Relaxed structures from a DFT study of the ligand transfer F* + Al(CH3)3 → CH3* + AlF(CH3)2, which hands CH3 to a top Ca atom (originally bonded to 7 F) on CaF2(111)

They can include metastable forms and reference structures, such as a clean host or a free molecule. Learned potentials proposed many of the starting structures, and made any amorphous part.

A slab (AlC3Ca36F72H9), relaxed in r2SCAN+rVV10 with the first 24 atoms held:
121
Lattice="13.2681 0 0 6.634 11.4905 0 0 0 25" pbc="T T F"
F -0.001 0 6.001
F 6.634 0 6
F 3.317 1.915 6
F 9.951 1.915 6.002
F 6.633 3.83 6.001
F 13.267 3.83 6.002
F 3.317 5.744 6
F 9.951 5.745 6
F 6.634 7.66 6.001
F 13.268 7.66 6.001
F 9.951 9.575 6.001
F 16.585 9.576 6.002
Ca 2.211 -0.001 6.802
Ca 8.845 0 6.802
Ca 5.528 1.914 6.802
Ca 12.162 1.915 6.802
Ca 2.211 3.83 6.802
Ca 8.845 3.83 6.802
Ca 5.528 5.745 6.802
Ca 12.162 5.745 6.802
Ca 8.845 7.66 6.802
Ca 15.479 7.66 6.802
Ca 5.528 9.575 6.802
Ca 12.162 9.575 6.802
F 11.054 0 7.588
F 1.107 1.912 7.587
F 7.741 1.918 7.591
F 4.424 3.828 7.587
F 11.058 3.832 7.587
F 7.74 5.747 7.587
F 14.375 5.742 7.591
F 11.06 7.665 7.601
F 17.688 7.659 7.587
F 7.736 9.575 7.591
F 14.367 9.575 7.601
F 11.059 11.484 7.601
F 5.528 1.905 9.134
F 12.162 1.915 9.128
F 2.217 3.819 9.132
F 8.851 3.841 9.133
F 5.528 5.745 9.128
F 12.162 5.754 9.135
F 8.853 7.665 9.134
F 15.471 7.664 9.135
F 18.784 9.575 9.133
F 8.853 11.485 9.135
F 15.471 11.486 9.135
F 12.162 9.575 9.159
Ca 11.051 0.001 9.914
Ca 1.107 1.909 9.914
Ca 7.742 1.919 9.918
Ca 4.426 3.825 9.915
Ca 11.06 3.834 9.915
Ca 14.376 5.741 9.918
Ca 7.741 5.751 9.915
Ca 11.062 7.67 9.95
Ca 17.685 7.659 9.914
Ca 7.735 9.575 9.918
Ca 14.362 9.575 9.949
Ca 11.062 11.48 9.949
F 6.643 0.015 10.741
F 3.329 1.894 10.721
F 9.949 1.915 10.695
F 6.635 3.828 10.695
F 13.269 3.831 10.695
F 16.583 5.744 10.695
F 9.962 5.765 10.721
F 13.277 7.644 10.741
F 6.634 7.662 10.695
F 9.932 9.575 10.741
F 16.562 9.575 10.721
F 6.634 11.488 10.695
F 11.065 0.005 12.23
F 14.364 1.919 12.23
F 4.423 3.84 12.23
F 11.057 3.819 12.23
F 7.73 5.74 12.23
F 4.431 7.654 12.229
F 7.755 1.943 12.254
F 14.389 5.717 12.254
F 11.084 7.707 12.317
F 7.708 9.575 12.255
F 14.32 9.575 12.316
F 11.083 11.443 12.316
Ca 13.244 0.007 13.032
Ca 3.315 1.918 13.036
Ca 9.969 1.931 13.032
Ca 13.273 3.806 13.032
Ca 6.639 3.853 13.032
Ca 3.335 5.728 13.032
Ca 9.948 5.74 13.036
Ca 6.61 7.653 13.032
Ca 16.589 9.575 13.036
Ca 6.682 0.083 13.084
Ca 13.316 7.576 13.085
Ca 9.854 9.575 13.085
F 2.169 0.035 13.794
F 8.897 0.018 13.794
F 12.162 1.914 13.835
F 5.518 1.969 13.794
F 2.219 3.815 13.83
F 8.854 3.844 13.83
F 5.528 5.745 13.835
F 12.153 5.69 13.794
F 8.803 7.623 13.794
F 15.532 7.64 13.794
F 18.78 9.575 13.829
F 12.163 9.575 13.926
H 6.006 0.681 15.8
H 12.633 6.979 15.807
H 14.171 7.861 15.801
H 9.676 8.689 15.8
Al 12.162 9.576 15.764
H 9.674 10.462 15.801
H 14.175 11.284 15.808
C 13.131 7.894 16.149
C 10.22 9.576 16.146
C 13.133 11.256 16.149
H 13.198 7.785 17.238
H 10.091 9.575 17.235
H 13.191 11.369 17.238

A slab (AlC3Ca36F72H9), relaxed in r2SCAN+rVV10 with the first 24 atoms held:
121
Lattice="13.2681 0 0 6.634 11.4905 0 0 0 25" pbc="T T F"
F -0.001 0 6.001
F 6.634 0 6
F 3.317 1.915 6
F 9.951 1.915 6.002
F 6.633 3.83 6.001
F 13.267 3.83 6.002
F 3.317 5.744 6
F 9.951 5.745 6
F 6.634 7.66 6.001
F 13.268 7.66 6.001
F 9.951 9.575 6.001
F 16.585 9.576 6.002
Ca 2.211 -0.001 6.802
Ca 8.845 0 6.802
Ca 5.528 1.914 6.802
Ca 12.162 1.915 6.802
Ca 2.211 3.83 6.802
Ca 8.845 3.83 6.802
Ca 5.528 5.745 6.802
Ca 12.162 5.745 6.802
Ca 8.845 7.66 6.802
Ca 15.479 7.66 6.802
Ca 5.528 9.575 6.802
Ca 12.162 9.575 6.802
F 4.42 0 7.589
F 1.108 1.919 7.59
F 7.741 1.913 7.589
F 4.424 3.832 7.589
F 11.057 3.828 7.589
F 7.743 5.74 7.59
F 14.375 5.747 7.589
F 4.425 7.664 7.599
F 11.054 7.66 7.589
F 7.734 9.575 7.599
F 14.368 9.575 7.59
F 17.693 11.485 7.6
F 5.528 1.915 9.129
F 12.163 1.908 9.134
F 2.22 3.845 9.135
F 8.854 3.815 9.136
F 12.162 5.745 9.13
F 5.53 5.752 9.134
F 8.839 7.662 9.134
F 15.484 7.664 9.134
F 12.145 9.575 9.135
F 8.839 11.488 9.134
F 15.484 11.486 9.134
F 5.528 9.574 9.154
Ca 4.414 0.001 9.922
Ca 1.111 1.926 9.914
Ca 7.743 1.907 9.922
Ca 4.427 3.837 9.921
Ca 11.061 3.823 9.922
Ca 7.746 5.734 9.914
Ca 14.377 5.753 9.922
Ca 4.426 7.666 9.939
Ca 11.048 7.659 9.922
Ca 7.733 9.575 9.939
Ca 14.36 9.575 9.914
Ca 17.694 11.484 9.939
F 0.008 0.016 10.725
F 6.627 0 10.697
F 3.321 1.921 10.697
F 9.967 1.888 10.736
F 6.636 3.824 10.698
F 13.271 3.836 10.698
F 9.955 5.74 10.697
F 3.333 5.771 10.735
F 6.643 7.643 10.725
F 13.261 7.659 10.697
F 9.92 9.575 10.735
F 16.566 9.575 10.725
F 4.417 0.001 12.242
F 1.124 1.947 12.238
F 7.741 1.91 12.242
F 4.426 3.834 12.243
F 11.06 3.827 12.243
F 7.758 5.712 12.238
F 14.375 5.751 12.242
F 11.052 7.659 12.243
F 14.336 9.574 12.238
F 4.457 7.721 12.306
F 7.67 9.575 12.305
F 17.726 11.428 12.308
Ca 6.606 0.001 13.036
Ca 0.042 0.074 13.046
Ca 3.333 1.938 13.033
Ca 6.646 3.804 13.034
Ca 13.281 3.856 13.034
Ca 9.966 5.721 13.035
Ca 6.677 7.586 13.045
Ca 13.24 7.658 13.035
Ca 16.498 9.575 13.045
Ca 9.959 1.902 13.069
Ca 3.325 5.758 13.069
Ca 9.935 9.576 13.07
F 2.23 0.041 13.791
F 5.528 1.914 13.829
F 12.189 1.951 13.791
F 2.221 3.85 13.833
F 8.856 3.811 13.833
F 5.555 5.709 13.791
F 12.163 5.746 13.829
F 8.863 7.619 13.792
F 15.435 7.665 13.793
F 12.141 9.577 13.834
F 15.434 11.486 13.792
F 5.531 9.573 14.013
H 11.686 0.661 15.856
H 5.078 6.993 15.872
H 16.814 7.865 15.858
H 8.005 8.706 15.859
Al 5.533 9.575 15.88
H 7.998 10.469 15.861
H 16.796 11.266 15.862
C 4.57 7.888 16.249
C 7.476 9.585 16.245
C 17.824 11.255 16.245
H 4.478 7.744 17.332
H 7.648 9.585 17.328
H 17.74 11.406 17.327

A slab (AlC3Ca36F72H9), relaxed in r2SCAN+rVV10 with the first 24 atoms held:
121
Lattice="13.2681 0 0 6.634 11.4905 0 0 0 25" pbc="T T F"
F -0.001 0 6.001
F 6.634 0 6
F 3.317 1.915 6
F 9.951 1.915 6.002
F 6.633 3.83 6.001
F 13.267 3.83 6.002
F 3.317 5.744 6
F 9.951 5.745 6
F 6.634 7.66 6.001
F 13.268 7.66 6.001
F 9.951 9.575 6.001
F 16.585 9.576 6.002
Ca 2.211 -0.001 6.802
Ca 8.845 0 6.802
Ca 5.528 1.914 6.802
Ca 12.162 1.915 6.802
Ca 2.211 3.83 6.802
Ca 8.845 3.83 6.802
Ca 5.528 5.745 6.802
Ca 12.162 5.745 6.802
Ca 8.845 7.66 6.802
Ca 15.479 7.66 6.802
Ca 5.528 9.575 6.802
Ca 12.162 9.575 6.802
F 4.42 0 7.587
F 1.108 1.918 7.591
F 7.74 1.912 7.587
F 4.425 3.831 7.587
F 11.058 3.828 7.587
F 7.742 5.742 7.591
F 14.374 5.748 7.587
F 4.425 7.665 7.601
F 11.054 7.659 7.586
F 7.733 9.575 7.601
F 14.369 9.575 7.591
F 17.694 11.485 7.601
F 5.528 1.915 9.128
F 12.163 1.905 9.134
F 2.217 3.841 9.132
F 8.851 3.82 9.132
F 12.162 5.745 9.127
F 5.528 5.754 9.134
F 8.837 7.664 9.135
F 15.487 7.665 9.135
F 12.15 9.575 9.132
F 8.838 11.485 9.134
F 15.487 11.485 9.134
F 5.528 9.575 9.158
Ca 4.417 0.001 9.915
Ca 1.109 1.918 9.917
Ca 7.741 1.909 9.915
Ca 4.427 3.834 9.915
Ca 11.061 3.825 9.913
Ca 7.741 5.741 9.918
Ca 14.376 5.751 9.913
Ca 4.428 7.67 9.949
Ca 11.051 7.659 9.913
Ca 7.727 9.575 9.949
Ca 14.369 9.575 9.918
Ca 17.697 11.48 9.949
F 0.01 0.015 10.74
F 3.315 1.916 10.695
F 9.963 1.896 10.72
F 6.636 3.831 10.695
F 13.27 3.83 10.694
F 9.95 5.743 10.694
F 3.328 5.765 10.721
F 6.642 7.644 10.741
F 13.267 7.662 10.694
F 9.929 9.575 10.722
F 16.567 9.576 10.74
F 13.268 11.488 10.695
F 4.432 0.006 12.229
F 7.731 1.918 12.23
F 4.423 3.819 12.229
F 11.058 3.838 12.231
F 14.365 5.742 12.23
F 11.064 7.653 12.23
F 1.121 1.943 12.254
F 7.757 5.717 12.255
F 17.715 7.706 12.315
F 7.687 9.573 12.315
F 14.342 9.575 12.253
F 17.719 11.446 12.315
Ca 6.611 0.007 13.033
Ca 3.335 1.931 13.033
Ca 9.95 1.918 13.036
Ca 6.639 3.806 13.033
Ca 13.275 3.854 13.031
Ca 3.314 5.742 13.035
Ca 9.969 5.726 13.03
Ca 13.244 7.654 13.03
Ca 9.955 9.574 13.033
Ca 0.051 0.083 13.084
Ca 6.682 7.575 13.085
Ca 16.488 9.576 13.084
F 2.261 0.02 13.792
F 8.803 0.032 13.793
F 5.528 1.915 13.834
F 12.155 1.969 13.798
F 2.22 3.845 13.829
F 8.854 3.814 13.83
F 5.52 5.691 13.791
F 12.162 5.744 13.835
F 8.897 7.64 13.797
F 15.435 7.626 13.797
F 12.145 9.574 13.828
F 5.529 9.574 13.919
H 12.689 0.668 15.744
H 7.519 7.818 15.746
H 16.289 8.726 15.742
Al 5.531 9.566 15.757
H 5.968 6.966 15.857
H 16.337 10.494 15.865
H 7.567 11.24 15.867
C 6.498 7.883 16.141
C 16.86 9.572 16.145
C 6.507 11.243 16.146
H 6.619 7.814 17.228
H 16.735 9.494 17.231
H 19.767 11.389 17.232

A slab (CCa36F71H3), relaxed in r2SCAN+rVV10 with the first 24 atoms held:
111
Lattice="13.2681 0 0 6.634 11.4905 0 0 0 25" pbc="T T F"
F -0.001 0 6.001
F 6.634 0 6
F 3.317 1.915 6
F 9.951 1.915 6.002
F 6.633 3.83 6.001
F 13.267 3.83 6.002
F 3.317 5.744 6
F 9.951 5.745 6
F 6.634 7.66 6.001
F 13.268 7.66 6.001
F 9.951 9.575 6.001
F 16.585 9.576 6.002
Ca 2.211 -0.001 6.802
Ca 8.845 0 6.802
Ca 5.528 1.914 6.802
Ca 12.162 1.915 6.802
Ca 2.211 3.83 6.802
Ca 8.845 3.83 6.802
Ca 5.528 5.745 6.802
Ca 12.162 5.745 6.802
Ca 8.845 7.66 6.802
Ca 15.479 7.66 6.802
Ca 5.528 9.575 6.802
Ca 12.162 9.575 6.802
F 4.423 -0.001 7.591
F 11.057 0 7.591
F 1.107 1.912 7.592
F 7.739 1.915 7.591
F 4.422 3.83 7.591
F 11.057 3.832 7.594
F 7.737 5.745 7.592
F 14.372 5.745 7.593
F 4.422 7.66 7.591
F 11.057 7.658 7.593
F 7.74 9.575 7.591
F 14.374 9.577 7.592
F 8.849 0.007 9.137
F 5.528 1.914 9.134
F 12.162 1.916 9.134
F 2.211 3.831 9.134
F 8.846 3.83 9.134
F 5.52 5.745 9.137
F 12.162 5.745 9.139
F 8.846 7.66 9.133
F 15.479 7.659 9.134
F 5.528 9.575 9.134
F 12.161 9.574 9.134
F 8.849 11.483 9.137
Ca 11.058 0.002 9.924
Ca 1.108 1.911 9.921
Ca 7.741 1.918 9.924
Ca 4.419 3.829 9.924
Ca 11.059 3.834 9.927
Ca 7.735 5.745 9.921
Ca 14.369 5.745 9.927
Ca 11.059 7.656 9.927
Ca 17.687 7.66 9.924
Ca 7.741 9.572 9.924
Ca 14.376 9.579 9.921
Ca 11.058 11.487 9.924
F 6.635 0.001 10.709
F 3.318 1.913 10.709
F 9.959 1.929 10.724
F 6.632 3.83 10.709
F 13.272 3.822 10.709
F 9.941 5.745 10.709
F 16.568 5.745 10.724
F 6.632 7.66 10.709
F 13.273 7.668 10.709
F 9.959 9.56 10.724
F 16.586 9.577 10.709
F 6.635 11.488 10.709
F 11.057 0 12.252
F 1.113 1.902 12.253
F 7.739 1.916 12.252
F 4.421 3.829 12.252
F 11.079 3.87 12.275
F 7.725 5.745 12.253
F 14.327 5.745 12.275
F 11.08 7.619 12.275
F 17.689 7.661 12.252
F 7.74 9.574 12.252
F 14.381 9.588 12.253
F 11.057 11.489 12.252
Ca 6.637 0.007 13.043
Ca 3.321 1.908 13.043
Ca 6.626 3.829 13.043
Ca 13.281 3.807 13.047
Ca 9.923 5.745 13.046
Ca 6.626 7.661 13.043
Ca 13.282 7.683 13.046
Ca 16.59 9.582 13.043
Ca 6.637 11.483 13.043
Ca 9.955 1.922 13.051
Ca 16.577 5.745 13.051
Ca 9.955 9.567 13.051
F 8.85 0.009 13.842
F 5.528 1.915 13.841
F 12.164 1.904 13.832
F 2.22 3.823 13.832
F 8.834 3.826 13.832
F 5.518 5.745 13.842
F 8.835 7.664 13.832
F 15.488 7.667 13.832
F 5.528 9.575 13.841
F 12.164 9.586 13.832
F 8.85 11.481 13.842
C 12.162 5.746 14.682
H 12.676 4.917 15.207
H 11.183 5.718 15.201
H 12.622 6.61 15.201
